Relaxed crystal structures

Nb7Ge (P4/mmm), relaxed in r2SCAN:
{"group": "P4/mmm", "cell": {"a": 5.526, "c": 4.662}, "sites": [["Nb", "1a", 0, 0, 0], ["Nb", "2f", 0, 0.5, 0], ["Nb", "4k", 0.2533, 0.2533, 0.5], ["Ge", "1c", 0.5, 0.5, 0]]}

Nb7Ge (Pm-3), relaxed in r2SCAN:
{"group": "Pm-3", "cell": {"a": 5.216}, "sites": [["Ge", "1a", 0, 0, 0], ["Nb", "1b", 0.5, 0.5, 0.5], ["Nb", "6f", 0.2536, 0, 0.5]]}

Nb7Ge (C2/m), relaxed in r2SCAN:
{"group": "C2/m", "cell": {"a": 5.648, "b": 9.379, "c": 5.403, "beta": 99.82}, "sites": [["Ge", "2a", 0, 0, 0], ["Nb", "2b", 0, 0.5, 0], ["Nb", "4i", 0.2507, 0, 0.5119], ["Nb", "8j", 0.8716, 0.2523, 0.2516]]}

Nb7Ge (P4/mmm), no spin, relaxed in r2SCAN:
{"group": "P4/mmm", "cell": {"a": 3.371, "c": 12.409}, "sites": [["Ge", "1a", 0, 0, 0], ["Nb", "2h", 0.5, 0.5, 0.1135], ["Nb", "2g", 0, 0, 0.2387], ["Nb", "2h", 0.5, 0.5, 0.3698], ["Nb", "1b", 0, 0, 0.5]]}

Nb7Ge (Cmcm), relaxed in r2SCAN:
{"group": "Cmcm", "cell": {"a": 3.44, "b": 10.076, "c": 16.533}, "sites": [["Ge", "4c", 0, 0.1328, 0.25], ["Nb", "4c", 0, 0.4263, 0.25], ["Nb", "8f", 0, 0.7481, 0.1539], ["Nb", "8f", 0, 0.0413, 0.0957], ["Nb", "8f", 0, 0.349, 0.03]]}

Nb7Ge (F4132), relaxed in r2SCAN:
{"group": "F4_132", "cell": {"a": 10.417}, "sites": [["Ge", "8a", 0, 0, 0], ["Nb", "8b", 0.5, 0.5, 0.5], ["Nb", "48g", 0.125, 0.0037, 0.2463]]}

Nb7Ge (Pmna), relaxed in r2SCAN:
{"group": "Pmna", "cell": {"a": 5.234, "b": 7.361, "c": 7.347}, "sites": [["Ge", "2a", 0, 0, 0], ["Nb", "2c", 0.5, 0.5, 0], ["Nb", "4g", 0.25, 0.7552, 0.25], ["Nb", "4h", 0, 0.3712, 0.1223], ["Nb", "4h", 0, 0.1212, 0.3727]]}

Nb7Ge (P4/nmm), relaxed in r2SCAN:
{"group": "P4/nmm", "origin": 2, "cell": {"a": 3.376, "c": 24.789}, "sites": [["Nb", "2c", 0.25, 0.25, 0.0305], ["Ge", "2c", 0.25, 0.25, 0.9119], ["Nb", "2c", 0.25, 0.25, 0.1453], ["Nb", "2c", 0.25, 0.25, 0.7926], ["Nb", "2c", 0.25, 0.25, 0.272], ["Nb", "2c", 0.25, 0.25, 0.6626], ["Nb", "2c", 0.25, 0.25, 0.4021], ["Nb", "2c", 0.25, 0.25, 0.5325]]}

Nb3Ge (Pm-3n), no spin, relaxed in r2SCAN:
{"group": "Pm-3n", "cell": {"a": 5.147}, "sites": [["Ge", "2a", 0, 0, 0], ["Nb", "6c", 0.25, 0, 0.5]]}

Nb7Ge (P21/m), relaxed in r2SCAN:
{"group": "P2_1/m", "cell": {"a": 7.044, "b": 3.403, "c": 23.779, "beta": 94.55}, "sites": [["Nb", "2e", 0.0163, 0.25, 0.2905], ["Nb", "2e", 0.0688, 0.25, 0.6129], ["Nb", "2e", 0.2383, 0.25, 0.42], ["Nb", "2e", 0.2717, 0.25, 0.0931], ["Nb", "2e", 0.28, 0.25, 0.7413], ["Nb", "2e", 0.4092, 0.25, 0.2349], ["Nb", "2e", 0.4258, 0.25, 0.952], ["Nb", "2e", 0.4535, 0.25, 0.5472], ["Nb", "2e", 0.6329, 0.25, 0.3571], ["Nb", "2e", 0.6782, 0.25, 0.6725], ["Nb", "2e", 0.7874, 0.25, 0.1523], ["Nb", "2e", 0.8472, 0.25, 0.0094], ["Nb", "2e", 0.8483, 0.25, 0.4846], ["Nb", "2e", 0.8857, 0.25, 0.8043], ["Ge", "2e", 0.0316, 0.25, 0.9116], ["Ge", "2e", 0.5091, 0.25, 0.8437]]}
